Relaxed surfaces of Ba3CaNb2O9 (P-3m1)

Miller indices refer to the conventional cell with roughly a = 5.9 Å, c = 7.3 Å. A slab's termination, or an adsorbate's site, needn't be the most stable one. Unless it was free, the lattice is the bulk crystal's, which may come from another functional.

A (01-12) slab (12 Ba, 4 Ca, 8 Nb and 36 O atoms), relaxed in r2SCAN:
60
Lattice="5.9136 0 0 0 12.5792 0 0 0 27.6918" pbc="T T F"
O 3.236 2.051 7.594
O 1.325 12.233 8.504
Nb 2.932 0.57 8.595
O 3.058 6.717 8.602
Ba 0.052 6.886 8.643
O 4.355 12.033 9.05
Ca 0.072 10.511 9.335
Ba 3.003 4.104 9.364
O 0.121 4.514 9.406
O 1.603 8.869 9.848
O 4.484 8.846 9.952
O 2.716 1.402 10.248
Nb 3.013 7.63 10.224
Ba 0.027 1.288 10.532
O 1.567 6.332 10.958
O 4.475 6.281 10.973
Nb 0.06 4.793 11.347
Ba 3.055 10.996 11.461
O 0.194 11.134 11.51
O 4.602 3.49 11.646
O 1.486 3.59 11.72
Ba 0.069 8.309 12.323
Ca 3.003 2.056 12.418
O 2.966 8.438 12.393
O 4.551 0.44 12.838
O 1.377 0.59 12.965
O 0.064 5.48 13.181
Ba 3.016 5.569 13.228
Nb 0.073 11.837 13.361
O 4.524 10.38 13.798
O 1.568 10.47 13.894
Nb 3.03 9.013 14.331
Ba 0.059 2.703 14.464
O 3.021 2.792 14.511
O 4.334 7.681 14.727
O 1.594 7.831 14.854
Ca 0.046 6.215 15.274
O 0.009 12.413 15.299
Ba 3.026 12.542 15.369
O 4.443 4.681 15.972
O 1.645 4.782 16.046
O 3.151 9.716 16.182
Ba 0.099 9.855 16.231
Nb 3.017 3.479 16.345
O 4.524 1.939 16.733
O 1.518 1.991 16.719
Ba 2.984 6.983 17.16
O 5.673 6.869 17.444
Nb 0.056 0.641 17.468
O 1.527 12.005 17.74
O 4.56 11.982 17.844
O 3.078 3.758 18.286
Ba 0.046 4.167 18.328
Ca 3.029 10.34 18.357
O 1.399 8.817 18.642
Ba 3.009 1.386 19.049
O 0.101 1.554 19.09
Nb 5.888 7.701 19.097
O 4.281 8.617 19.188
O 0.279 6.221 20.098

A (01-12) slab (12 Ba, 4 Ca, 8 Nb and 36 O atoms), relaxed in r2SCAN with the first 27 atoms held:
60
Lattice="5.9136 0 0 0 12.5792 0 0 0 29.6005" pbc="T T F"
O 1.57 8.93 12.411
O 4.343 8.93 12.411
O 2.957 1.366 12.638
Ba 0 1.393 12.782
Nb 2.957 7.673 12.795
O 1.478 6.255 13.314
O 4.435 6.255 13.314
Nb 0 4.837 13.832
Ba 2.957 11.117 13.846
O 0 11.145 13.99
O 1.386 3.58 14.216
O 4.527 3.58 14.216
Ca 2.957 2.051 14.8
Ba 0 8.34 14.8
O 2.957 8.34 14.8
O 1.386 0.521 15.384
O 4.527 0.521 15.384
O 0 5.536 15.611
Ba 2.957 5.563 15.755
Nb 0 11.843 15.768
O 1.478 10.425 16.287
O 4.435 10.425 16.287
Ba 0 2.708 16.819
Nb 2.957 9.008 16.805
O 2.957 2.736 16.963
O 1.57 7.75 17.189
O 4.343 7.75 17.189
O 0 2.628 8.093
Ba 2.957 3.03 8.229
O 2.957 0.487 8.894
Ba 0 0.267 9.048
O 1.405 4.723 9.533
O 4.509 4.723 9.533
Nb 0 3.52 9.77
O 1.423 2.113 10.479
O 4.491 2.113 10.479
Nb 2.957 0.6 10.816
Ba 0 6.72 10.875
O 2.957 6.885 11.141
O 1.499 11.996 11.222
O 4.415 11.996 11.222
Ba 2.957 4.206 11.756
Ca 0 10.407 11.805
O 0 4.271 11.927
Ca 0 6.152 17.725
Ba 2.957 12.508 17.673
O 0 12.453 17.895
Ba 0 9.859 18.448
O 1.549 4.589 18.475
O 4.365 4.589 18.475
Nb 2.957 3.41 18.643
O 2.957 9.82 18.625
O 1.574 1.916 19.401
O 4.34 1.916 19.401
Nb 0 0.678 19.969
O 1.416 11.894 20.407
O 4.497 11.894 20.407
Ca 2.957 10.456 20.603
Ba 2.957 1.24 21.466
O 0 1.373 21.656

A (01-11) slab (9 Ba, 3 Ca, 6 Nb and 27 O atoms), relaxed in r2SCAN with the first 20 atoms held:
45
Lattice="5.9136 0 0 -2.9568 8.9191 0 0 0 28.353" pbc="T T F"
O 2.957 0.026 11.922
Ba 0 0.005 12.067
O 0 2.941 12.093
Ba 2.957 2.941 12.093
Ba 0 5.877 12.119
O 2.957 5.855 12.264
O 1.386 1.588 14.149
O 4.527 1.588 14.149
Nb 0 2.902 14.205
O 1.478 4.411 14.189
O 4.435 4.411 14.189
Nb 2.957 5.92 14.173
O -1.57 7.234 14.23
O 1.57 7.234 14.23
Ca 0 8.871 14.189
O 0 2.967 16.115
Ba 2.957 2.945 16.26
Ba 0 5.881 16.286
O 2.957 5.881 16.286
Ba 2.957 8.818 16.312
O 2.957 0.356 8.065
O 0 2.688 8.07
Ba 0 0.139 8.178
Ba 2.957 2.822 8.209
O -1.463 7.587 9.917
O 1.463 7.587 9.917
Nb 0 2.999 9.964
O 1.447 4.247 10.009
O 4.467 4.247 10.009
Nb 0 8.802 9.975
O 1.442 1.47 10.082
O 4.471 1.47 10.082
Ca 2.957 5.911 10.064
O 0 8.738 16.351
Nb 0 8.886 18.166
O 1.576 1.234 18.284
O 4.337 1.234 18.284
Ca 0 2.822 18.372
O -1.495 4.592 18.422
O 1.495 4.592 18.422
O -1.376 7.363 18.452
O 1.376 7.363 18.452
Nb 2.957 5.835 18.556
Ba 0 5.956 20.16
O 2.957 5.985 20.367

A (11-20) slab (12 Ba, 4 Ca, 8 Nb and 36 O atoms), relaxed in r2SCAN:
60
Lattice="7.3022 0 0 0 10.2427 0 0 0 27.6273" pbc="T T F"
O 5.09 6.007 8.031
O 2.627 4.217 8.273
O 0.195 7.773 8.416
O 1.824 1.592 8.895
Ba 2.41 6.712 9.046
Nb 5.966 7.028 9.234
O 4.826 8.558 9.297
Ca 3.488 0.128 9.425
Ba 5.021 3.768 9.419
Nb 1.487 3.415 9.459
O 0.196 4.857 9.481
Ba 7.207 10.182 9.557
O 4.948 1.066 10.776
O 5.072 6.03 10.752
O 0.043 2.431 10.855
O 2.582 3.759 10.918
O 2.159 9.396 10.851
O 7.109 7.79 11.074
O 2.253 6.916 12.199
Nb 6.067 1.754 12.282
Ca 3.678 5.136 12.345
Ba 7.268 5.153 12.336
Nb 1.177 8.494 12.29
O 5.148 3.412 12.383
Ba 4.866 8.511 12.366
O 7.209 10.234 12.362
Ba 2.345 1.641 12.502
O 4.904 0.958 13.618
O 2.268 9.33 13.678
O 0.041 2.504 13.76
O 2.268 4.209 13.95
O 0.041 7.626 13.867
O 4.904 6.079 14.009
Ba 2.345 6.762 15.125
O 5.148 8.534 15.245
Ca 3.678 0.015 15.282
Ba 7.268 0.032 15.292
Nb 1.177 3.373 15.337
Ba 4.866 3.39 15.262
O 7.209 5.113 15.265
Nb 6.067 6.875 15.345
O 2.253 1.795 15.428
O 7.109 2.669 16.553
O 2.582 8.88 16.71
O 2.159 4.274 16.776
O 0.043 7.553 16.772
O 5.072 0.909 16.875
O 4.948 6.187 16.851
Ba 7.207 5.061 18.071
O 0.196 9.978 18.146
Ca 3.488 5.25 18.202
Nb 1.487 8.536 18.168
Ba 5.021 8.889 18.209
O 4.826 3.437 18.33
Nb 5.966 1.906 18.393
Ba 2.41 1.59 18.581
O 1.824 6.713 18.732
O 0.195 2.652 19.211
O 2.627 9.338 19.355
O 5.09 0.886 19.596
